Relaxed structures from a DFT study of a Si dangling bond (backed by three Si) near the interface of HfSiO4 on Si(001)

They can include metastable forms and reference structures, such as a clean host or a free molecule. Learned potentials proposed many of the starting structures, and made any amorphous part.

A reaction's end (H5Hf19O89Si123, net moment 1 μB), relaxed in r2SCAN:
236
Lattice="10.8885 0 0 0 10.8885 0 -1.2979 0.0441 32.6726" pbc="T T T"
O 9.25 1.434 0.128
O 1.213 3.94 0.052
O 3.599 6.82 0.064
Si 0.255 5.223 0.448
Si 4.831 5.775 0.428
Si 5.631 10.246 0.432
Si 8.107 2.503 0.623
Si 7.439 8.652 0.609
Si 10.353 0.352 0.682
Si 2.287 2.886 0.735
Si 2.554 7.926 0.714
Si 9.333 4.181 1.724
Si 6.486 1.238 1.754
Si 6.46 6.875 1.782
Si 3.848 9.53 1.842
Si 3.852 4.151 1.892
Si 9.195 9.57 1.87
Si 1.049 1.415 2.033
Si 1.11 6.726 2.05
Si 5.199 2.686 3.139
Si 7.897 5.491 3.079
Si 10.567 8.174 3.21
Si 2.475 10.887 3.219
Si 7.862 0.026 3.268
Si 10.588 2.847 3.281
Si 5.133 8.151 3.27
Si 2.514 5.429 3.374
Si 6.572 4.085 4.487
Si 3.817 1.386 4.566
Si 9.233 1.423 4.591
Si 9.202 6.819 4.555
Si 1.091 9.524 4.558
Si 6.509 9.534 4.61
Si 1.09 4.102 4.676
Si 3.832 6.825 4.687
Si 10.623 0.03 5.907
Si 7.888 2.768 5.944
Si 5.226 5.423 5.933
Si 5.156 0.025 5.95
Si 2.455 2.71 5.972
Si 10.587 5.49 5.952
Si 2.434 8.195 5.976
Si 7.876 8.17 5.953
Si 1.087 1.353 7.324
Si 6.529 1.392 7.293
Si 3.832 4.089 7.296
Si 9.251 4.113 7.323
Si 1.066 6.835 7.315
Si 6.544 6.796 7.328
Si 3.801 9.557 7.332
Si 9.264 9.551 7.275
Si 7.895 0.016 8.633
Si 2.454 5.463 8.636
Si 2.444 0.015 8.705
Si -0.272 2.737 8.67
Si 5.184 2.742 8.667
Si 7.904 5.461 8.705
Si -0.278 8.202 8.664
Si 5.169 8.169 8.672
Si 3.838 1.387 10.03
Si 9.231 1.373 10.016
Si 1.115 4.104 10.015
Si 3.792 6.813 10.031
Si 9.268 6.845 10.04
Si 6.557 9.535 10.016
Si 6.523 4.1 10.053
Si 1.082 9.526 10.053
Si 7.867 2.714 11.4
Si 2.51 2.776 11.378
Si -0.244 5.478 11.366
Si 5.156 5.472 11.405
Si 2.448 8.165 11.419
Si 7.905 8.188 11.415
Si -0.301 10.896 11.368
Si 5.192 10.891 11.371
Si 1.121 1.375 12.626
Si 9.25 4.121 12.675
Si 3.855 9.529 12.743
Si 6.501 1.347 12.788
Si 3.844 4.118 12.823
Si 1.099 6.796 12.797
Si 6.51 6.838 12.765
Si 9.254 9.557 12.793
Si -0.205 2.762 13.924
Si 2.459 0.034 14.003
Si 7.858 5.425 14.06
Si -0.273 8.172 14.137
Si 5.174 2.708 14.196
Si 2.494 5.49 14.202
Si 5.21 8.226 14.188
Si 7.872 10.901 14.169
Si 9.349 1.444 15.282
Si 1.077 4.045 15.412
Si 9.142 6.839 15.416
Si 1.185 9.546 15.404
Si 3.672 1.383 15.503
Si 6.623 4.027 15.529
Si 3.905 6.839 15.6
Si 6.55 9.574 15.664
Si -0.115 0.171 16.595
Si -0.481 5.298 16.582
Si 8.377 2.956 16.775
Si 5.108 5.217 16.832
Si 7.502 7.759 16.836
Si 2.763 8.506 16.841
Si 4.893 10.804 16.834
Si 2.009 2.444 16.892
H 4.026 4.233 17.136
O 9.37 4.199 17.232
O 0.902 1.258 17.363
O 3.867 9.634 17.545
H 9.995 10.321 17.62
O 0.333 6.169 17.687
O 5.327 0.847 18.121
O 8.202 2.041 18.087
O 5.814 5.659 18.245
O 2.09 8.192 18.307
O 2.321 2.972 18.395
O 7.705 7.713 18.445
H 5.308 5.423 19.045
Hf 0.548 7.186 19.31
O 3.107 0.649 19.628
Si 4.736 1.014 19.611
O -0.345 0.468 19.846
O 9.896 8.574 19.788
Hf 3.175 9.424 19.902
Hf 8.796 1.737 19.953
Hf 1.45 2.085 19.981
O 9.752 5.897 19.975
O -0.172 3.268 20.126
O 5.026 2.466 20.238
O 4.088 7.723 20.203
O 7.461 0.407 20.298
O 4.232 5.051 20.291
Hf 8.195 7.308 20.33
O 1.248 9.248 20.333
O 8.27 3.646 20.446
O 1.852 6.263 20.396
Si -0.255 9.859 20.519
O 5.158 10.547 20.472
Si 9.662 4.403 20.696
Si 3.411 6.372 20.825
Si 4.161 3.602 21.044
O 2.622 3.167 21.117
O 7.561 9 21.256
Si 6.584 10.374 21.438
O 6.995 6.234 21.625
O 1.348 0.95 21.901
O 9.3 1.669 22.108
O 3.136 9.773 22.069
O -0.655 9.913 22.08
O 9.925 4.746 22.268
O 9.251 7.369 22.313
O 3.543 6.523 22.403
O 4.852 3.885 22.511
O 5.704 9.252 22.601
Si 2.634 0.308 22.729
O 6.881 0.575 22.654
O 3.803 1.369 22.922
Si 7.986 1.677 23.121
Si 9.627 6.049 23.193
Hf 7.316 8.014 23.179
Hf -0.215 0.407 23.325
Hf 6.515 5.052 23.312
Hf 4.095 8.201 23.324
O 7.295 3.117 23.362
O 5.709 6.973 23.885
O 8.215 5.912 24.027
O 2.045 8.014 24.027
O 1.825 10.917 24.121
Hf 4.554 2.685 24.215
O 0.008 6.206 24.156
O 8.869 1.006 24.355
O 7.821 9.143 24.649
Si 1.304 6.829 24.874
O 5.653 1.293 25.016
O -0.263 10.032 24.962
O 5.599 4.392 25.163
O 2.397 5.67 25.208
O 3.962 9.206 25.155
O 2.986 3.121 25.333
Hf 1.719 9.434 25.731
Hf 8.831 10.326 25.796
Si 2.498 4.399 26.206
O 0.922 7.683 26.197
Si 5.884 1.094 26.581
Si 4.514 9.258 26.684
O 7.423 0.689 26.923
O 1.042 4.278 26.935
O 9.813 1.176 26.95
O 5.638 8.153 27.056
O 5.047 10.718 27.083
Hf 5.688 4.425 27.209
O 1.183 10.622 27.232
O 5.583 2.495 27.293
O 3.564 4.625 27.44
O 8.956 9.176 27.403
O 3.14 9.092 27.51
O 7.608 4.709 27.727
Si 0.188 0.777 27.822
O 1.116 2.016 28.392
O 5.177 6.14 28.643
Si 5.787 7.647 28.617
Hf 8.389 1.098 28.681
Hf 0.581 4.093 28.782
O 9.55 3.205 28.887
Si 8.457 8.892 28.905
O 3.53 0.848 29.046
Si 8.629 4.599 28.98
O 7.371 7.677 28.995
O -0.94 5.61 29.051
O -0.607 0.307 29.189
O 5.232 3.805 29.54
O 7.823 10.266 29.469
Si 2.302 1.696 29.566
O 1.604 5.715 29.638
O 4.892 8.568 29.576
Hf 3.664 5.046 29.695
Hf 3.336 9.782 29.658
O 7.151 2.076 29.779
O -1.098 8.51 29.816
O 2.396 3.308 29.887
O 1.608 8.771 29.917
O 7.704 4.556 30.322
Si 6.53 3.403 30.426
Hf 0.164 7.016 30.391
O 1.574 0.662 30.595
Hf 0.189 10.097 30.733
O 3.976 5.387 31.581
O 3.847 10.263 31.553
O -0.958 6.096 31.715
H 6.568 8.291 31.914
O 6.105 3.195 31.962
O -1.041 10.791 32.042
O 0.4 8.421 32.051
H 1.695 2.225 32.318

A reaction's end (H5Hf19O89Si123, net moment 1 μB), relaxed in HSE06:
236
Lattice="10.8885 0 0 0 10.8885 0 -1.2979 0.0441 32.6726" pbc="T T T"
O 1.203 3.94 0.096
O 3.603 6.819 0.098
O 9.257 1.43 0.162
Si 4.832 5.774 0.449
Si 0.254 5.228 0.475
Si 5.632 10.249 0.463
Si 8.115 2.501 0.64
Si 7.434 8.658 0.647
Si 10.356 0.348 0.71
Si 2.557 7.926 0.737
Si 2.282 2.889 0.767
Si 9.333 4.184 1.743
Si 6.49 1.241 1.773
Si 6.457 6.875 1.805
Si 3.851 4.154 1.915
Si 3.849 9.53 1.866
Si 9.192 9.575 1.901
Si 1.047 1.415 2.061
Si 1.109 6.731 2.072
Si 7.895 5.492 3.095
Si 5.199 2.688 3.155
Si 10.563 8.177 3.232
Si 2.475 10.887 3.239
Si 7.859 0.032 3.289
Si 10.584 2.851 3.298
Si 5.131 8.153 3.288
Si 2.513 5.433 3.393
Si 6.571 4.088 4.5
Si 3.815 1.388 4.58
Si 9.23 1.429 4.606
Si 9.198 6.82 4.57
Si 1.088 9.527 4.574
Si 6.505 9.535 4.625
Si 1.087 4.105 4.689
Si 3.829 6.831 4.702
Si 10.62 0.035 5.915
Si 5.226 5.431 5.938
Si 5.152 0.027 5.96
Si 2.451 2.712 5.98
Si 7.884 2.773 5.955
Si 10.583 5.492 5.961
Si 2.43 8.2 5.988
Si 7.871 8.171 5.964
Si 1.081 1.357 7.331
Si 6.524 1.396 7.298
Si 3.831 4.098 7.291
Si 9.246 4.117 7.331
Si 1.06 6.839 7.319
Si 6.539 6.801 7.341
Si 3.796 9.562 7.34
Si 9.259 9.555 7.275
Si 7.89 0.017 8.631
Si 2.452 5.467 8.628
Si 2.437 0.018 8.709
Si -0.279 2.739 8.674
Si 5.178 2.754 8.659
Si 7.899 5.46 8.713
Si -0.286 8.207 8.66
Si 5.161 8.178 8.679
Si 3.83 1.405 10.015
Si 9.221 1.372 10.014
Si 1.116 4.109 10.002
Si 3.78 6.816 10.027
Si 9.262 6.852 10.034
Si 1.071 9.528 10.05
Si 6.551 9.547 10.019
Si 6.516 4.095 10.055
Si -0.239 5.485 11.343
Si 5.19 0.041 11.354
Si 7.856 2.703 11.402
Si 2.499 2.78 11.369
Si 5.148 5.474 11.392
Si 2.434 8.167 11.412
Si 7.892 8.185 11.408
Si -0.313 10.896 11.363
Si 1.106 1.382 12.615
Si 9.258 4.12 12.635
Si 3.842 9.567 12.69
Si 6.49 1.353 12.819
Si 3.835 4.123 12.807
Si 1.089 6.793 12.793
Si 6.493 6.837 12.754
Si 9.237 9.555 12.78
Si -0.228 2.763 13.906
Si 2.445 0.035 13.976
Si 7.858 5.404 14.017
Si -0.3 8.162 14.119
Si 5.167 8.252 14.122
Si 5.149 2.739 14.213
Si 2.481 5.471 14.188
Si 7.845 10.862 14.18
Si 9.317 1.438 15.256
Si 1.061 4.034 15.399
Si 9.113 6.824 15.386
Si 1.167 9.538 15.363
Si 3.673 1.364 15.482
Si 6.626 4.042 15.537
Si 3.861 6.875 15.529
Si 6.527 9.501 15.661
Si -0.144 0.149 16.543
Si 5.739 5.95 16.507
Si -0.503 5.302 16.554
Si 1.98 2.388 16.835
Si 8.373 2.946 16.771
Si 2.748 8.522 16.817
Si 4.902 10.786 16.816
Si 7.388 7.58 16.853
O 9.361 4.193 17.2
O 0.891 1.214 17.299
O 3.857 9.639 17.519
H 9.972 10.304 17.575
O 0.241 6.2 17.674
O 3.042 5.422 17.779
O 5.343 0.821 18.106
O 8.223 2.047 18.093
H 2.655 4.579 18.082
H 3.895 5.421 18.225
O 2.293 2.929 18.34
O 2.062 8.246 18.28
O 7.663 7.551 18.471
Hf 0.598 7.167 19.296
O 3.149 0.654 19.626
Si 4.78 1.005 19.604
O -0.313 0.454 19.839
O 9.935 8.559 19.775
Hf 3.195 9.423 19.886
Hf 8.83 1.729 19.955
Hf 1.495 2.072 20.016
O 9.808 5.885 20.016
O 4.122 7.729 20.111
O 5.079 2.46 20.219
O -0.12 3.258 20.161
O 7.497 0.401 20.303
O 4.317 5.061 20.273
Hf 8.249 7.295 20.348
O 1.281 9.24 20.349
O 1.906 6.276 20.406
O 8.326 3.64 20.451
Si -0.222 9.844 20.511
O 5.197 10.546 20.471
Si 9.712 4.393 20.728
Si 3.483 6.381 20.776
Si 4.239 3.621 21.02
O 2.698 3.176 21.073
O 7.597 8.993 21.258
Si 6.621 10.367 21.439
O 7.057 6.236 21.656
O 1.386 0.953 21.899
O 9.328 1.659 22.111
O 3.177 9.775 22.067
O -0.623 9.912 22.066
O 9.957 4.733 22.301
O 3.633 6.576 22.349
O 9.294 7.365 22.34
O 4.902 3.88 22.504
O 5.745 9.25 22.602
Si 2.665 0.301 22.729
O 6.918 0.568 22.654
O 3.816 1.372 22.939
Si 8.017 1.67 23.125
Si 9.664 6.043 23.215
Hf 7.357 8.011 23.186
Hf -0.191 0.395 23.323
Hf 6.56 5.05 23.327
Hf 4.141 8.208 23.34
O 7.333 3.109 23.37
O 5.753 6.975 23.897
O 8.256 5.906 24.05
O 2.093 7.998 24.042
O 1.84 10.904 24.107
Hf 4.575 2.693 24.215
O 0.049 6.197 24.17
O 8.903 0.998 24.355
O 7.859 9.135 24.661
Si 1.34 6.824 24.888
O 5.667 1.308 25.029
O -0.241 10.034 24.962
O 5.628 4.39 25.168
O 2.428 5.668 25.231
O 3.974 9.22 25.181
O 3.013 3.128 25.339
Hf 1.738 9.437 25.733
Hf 8.854 10.321 25.806
Si 2.525 4.394 26.222
O 0.948 7.687 26.198
Si 5.906 1.102 26.589
Si 4.52 9.28 26.709
O 7.439 0.678 26.927
O -1.065 1.174 26.971
O 1.074 4.269 26.951
O 5.638 8.172 27.082
O 5.055 10.74 27.096
Hf 5.712 4.43 27.218
O 1.195 10.641 27.215
O 5.629 2.503 27.304
O 8.974 9.18 27.42
O 3.592 4.617 27.454
O 3.149 9.116 27.532
O 7.628 4.72 27.744
Si 0.202 0.776 27.834
O 1.122 2.013 28.415
Si 5.79 7.655 28.635
Hf 8.405 1.096 28.688
O 5.185 6.146 28.653
Hf 0.595 4.093 28.792
O 9.565 3.207 28.892
Si 8.47 8.895 28.918
Si 8.645 4.596 28.993
O 7.373 7.691 29.007
O 3.527 0.845 29.084
O -0.924 5.603 29.074
O -0.592 0.3 29.197
O 7.844 10.269 29.482
Si 2.3 1.694 29.594
O 5.255 3.815 29.559
O 4.892 8.563 29.599
Hf 3.679 5.041 29.715
O 1.613 5.711 29.655
Hf 3.344 9.783 29.692
O 7.173 2.079 29.787
O -1.091 8.504 29.834
O 2.403 3.306 29.899
O 1.61 8.785 29.94
O 7.725 4.551 30.335
Si 6.553 3.4 30.438
Hf 0.17 7.012 30.414
O 1.57 0.669 30.624
Hf 0.187 10.098 30.757
O 3.97 5.385 31.603
O 3.852 10.263 31.587
O -0.944 6.095 31.742
O 6.128 3.188 31.973
H 6.564 8.301 31.953
O 0.413 8.418 32.069
O -1.037 10.781 32.075
H 1.679 2.234 32.341

A reaction's end (H5Hf19O89Si123, net moment 1 μB), relaxed in HSE06:
236
Lattice="10.8885 0 0 0 10.8885 0 -1.2979 0.0441 32.6726" pbc="T T T"
O 1.224 3.949 0.096
O 3.621 6.831 0.1
O 9.273 1.441 0.162
Si 4.846 5.781 0.444
Si 0.266 5.23 0.477
Si 5.642 10.254 0.454
Si 8.127 2.509 0.64
Si 7.451 8.669 0.642
Si 10.369 0.357 0.713
Si 2.567 7.933 0.73
Si 2.302 2.897 0.765
Si 9.349 4.189 1.744
Si 6.505 1.246 1.771
Si 6.476 6.883 1.798
Si 3.871 4.163 1.914
Si 3.863 9.536 1.862
Si 9.207 9.584 1.902
Si 1.067 1.424 2.06
Si 1.125 6.738 2.07
Si 7.917 5.505 3.094
Si 2.498 0.01 3.238
Si 5.222 2.699 3.154
Si 10.585 8.188 3.23
Si 7.878 0.043 3.29
Si 10.607 2.86 3.299
Si 5.152 8.162 3.283
Si 2.535 5.445 3.39
Si 6.596 4.099 4.499
Si 3.84 1.399 4.578
Si 9.254 1.439 4.608
Si 9.223 6.831 4.569
Si 1.112 9.538 4.574
Si 6.527 9.544 4.622
Si 1.112 4.118 4.687
Si 3.854 6.84 4.701
Si 10.648 0.048 5.917
Si 5.253 5.442 5.94
Si 5.18 0.04 5.96
Si 2.481 2.728 5.978
Si 7.912 2.787 5.956
Si 10.611 5.506 5.96
Si 2.458 8.213 5.988
Si 7.898 8.185 5.962
Si 1.112 1.376 7.327
Si 6.556 1.407 7.299
Si 3.865 4.104 7.297
Si 9.277 4.132 7.33
Si 6.568 6.815 7.338
Si 1.091 6.851 7.319
Si 3.826 9.577 7.34
Si 9.288 9.566 7.277
Si 7.924 0.032 8.633
Si 2.487 5.479 8.628
Si 2.474 0.045 8.704
Si -0.246 2.756 8.674
Si 5.218 2.762 8.669
Si 7.931 5.478 8.71
Si -0.252 8.221 8.662
Si 5.197 8.195 8.678
Si 3.872 1.412 10.03
Si 9.256 1.387 10.016
Si 1.153 4.121 10.004
Si 3.821 6.829 10.023
Si 9.293 6.866 10.037
Si 1.106 9.559 10.036
Si 6.585 9.563 10.023
Si 6.561 4.112 10.059
Si -0.201 5.5 11.34
Si -0.275 0.027 11.364
Si 5.235 0.046 11.38
Si 7.902 2.721 11.412
Si 2.54 2.796 11.374
Si 5.19 5.488 11.393
Si 2.478 8.203 11.383
Si 7.93 8.209 11.411
Si 1.161 1.383 12.619
Si 9.326 4.122 12.65
Si 1.12 6.854 12.748
Si 3.886 9.554 12.711
Si 6.529 1.384 12.835
Si 3.872 4.145 12.811
Si 6.545 6.845 12.753
Si 9.272 9.583 12.785
Si -0.139 2.765 13.937
Si 2.487 0.03 13.99
Si 7.919 5.409 14.004
Si 2.522 5.562 14.127
Si -0.259 8.19 14.114
Si 5.222 8.247 14.147
Si 7.906 0.019 14.193
Si 5.18 2.763 14.236
Si 9.406 1.452 15.302
Si 1.205 4.087 15.426
Si 9.183 6.821 15.374
Si 1.205 9.546 15.387
Si 3.685 1.379 15.494
Si 6.674 4.078 15.527
Si 3.925 6.86 15.572
Si 6.575 9.538 15.651
H 2.616 4.11 16.248
Si -0.093 0.136 16.619
Si -0.418 5.307 16.567
Si 5.776 5.897 16.698
Si 8.418 2.975 16.767
Si 7.439 7.61 16.807
Si 2.778 8.508 16.831
Si 4.916 10.787 16.825
Si 2.003 2.35 16.907
O 9.435 4.203 17.195
O 0.943 1.147 17.467
O 3.884 9.626 17.52
H 9.984 10.252 17.591
O 0.341 6.204 17.676
O 5.335 0.822 18.12
O 8.227 2.078 18.086
O 5.731 5.575 18.29
O 2.104 8.197 18.296
O 2.309 2.948 18.378
O 7.724 7.635 18.418
H 5.015 5.225 18.837
Hf 0.551 7.197 19.312
O 3.115 0.625 19.617
Si 4.741 0.99 19.608
O 9.883 8.557 19.793
O -0.382 0.447 19.855
Hf 3.174 9.406 19.913
Hf 8.778 1.737 19.962
Hf 1.436 2.039 19.962
O 9.768 5.883 19.974
O -0.174 3.24 20.126
O 5.014 2.443 20.236
O 4.082 7.705 20.189
O 7.436 0.41 20.301
O 4.177 5.014 20.287
Hf 8.187 7.28 20.31
O 1.232 9.239 20.313
O 1.845 6.28 20.404
O 8.284 3.648 20.46
Si -0.272 9.842 20.523
O 5.152 10.524 20.472
Si 9.682 4.392 20.698
Si 3.408 6.36 20.822
Si 4.138 3.571 21.043
O 2.61 3.112 21.105
O 7.546 8.977 21.235
Si 6.579 10.352 21.433
O 6.998 6.225 21.638
O 1.337 0.917 21.892
O 9.284 1.647 22.114
O 3.128 9.755 22.07
O -0.658 9.891 22.083
O 9.953 4.736 22.266
O 9.244 7.346 22.308
O 3.555 6.523 22.395
O 4.836 3.864 22.504
O 5.703 9.228 22.598
Si 2.621 0.289 22.727
O 6.884 0.535 22.661
O 3.782 1.349 22.94
Si 7.973 1.649 23.127
Si 9.63 6.033 23.188
Hf 7.318 7.993 23.166
Hf -0.226 0.388 23.325
Hf 6.516 5.033 23.302
Hf 4.102 8.183 23.34
O 7.272 3.083 23.358
O 5.715 6.954 23.884
O 8.22 5.875 24.017
O 2.052 7.995 24.042
O 1.806 10.897 24.113
Hf 4.545 2.674 24.214
O 0.004 6.202 24.157
O 8.862 0.985 24.359
O 7.839 9.104 24.648
Si 1.297 6.817 24.882
O 5.643 1.292 25.027
O -0.273 10.027 24.966
O 5.599 4.376 25.16
O 2.385 5.66 25.223
O 3.948 9.195 25.175
O 2.987 3.119 25.339
Hf 1.705 9.426 25.733
Hf 8.818 10.3 25.8
Si 2.5 4.389 26.217
O 0.911 7.676 26.197
Si 5.881 1.088 26.587
Si 4.494 9.263 26.703
O 7.412 0.66 26.928
O 9.797 1.162 26.968
O 1.052 4.261 26.952
O 5.619 8.161 27.077
O 5.026 10.725 27.088
Hf 5.692 4.419 27.206
O 1.171 10.63 27.22
O 5.607 2.492 27.301
O 3.572 4.615 27.444
O 8.95 9.168 27.419
O 3.126 9.101 27.529
O 7.608 4.712 27.733
Si 0.177 0.768 27.831
O 1.101 2.005 28.41
O 5.169 6.135 28.648
Si 5.772 7.644 28.63
Hf 8.383 1.087 28.684
Hf 0.576 4.086 28.792
O 9.546 3.203 28.884
Si 8.45 8.887 28.918
Si 8.627 4.593 28.981
O 7.354 7.683 29.007
O 3.512 0.839 29.071
O -0.941 5.599 29.068
O -0.613 0.297 29.198
O 7.825 10.261 29.483
Si 2.284 1.686 29.583
O 5.237 3.804 29.561
O 4.873 8.553 29.594
Hf 3.665 5.034 29.71
O 1.598 5.704 29.655
Hf 3.331 9.779 29.687
O 7.158 2.074 29.789
O -1.108 8.5 29.833
O 2.387 3.299 29.89
O 1.597 8.779 29.933
O 7.708 4.551 30.323
Si 6.54 3.398 30.436
Hf 0.158 7.008 30.406
O 1.561 0.659 30.615
Hf 0.175 10.092 30.75
O 3.969 5.386 31.596
O 3.854 10.265 31.58
O -0.948 6.093 31.741
H 6.586 8.314 31.949
O 6.131 3.193 31.976
O 0.414 8.413 32.064
O -1.031 10.781 32.08
H 1.699 2.241 32.339
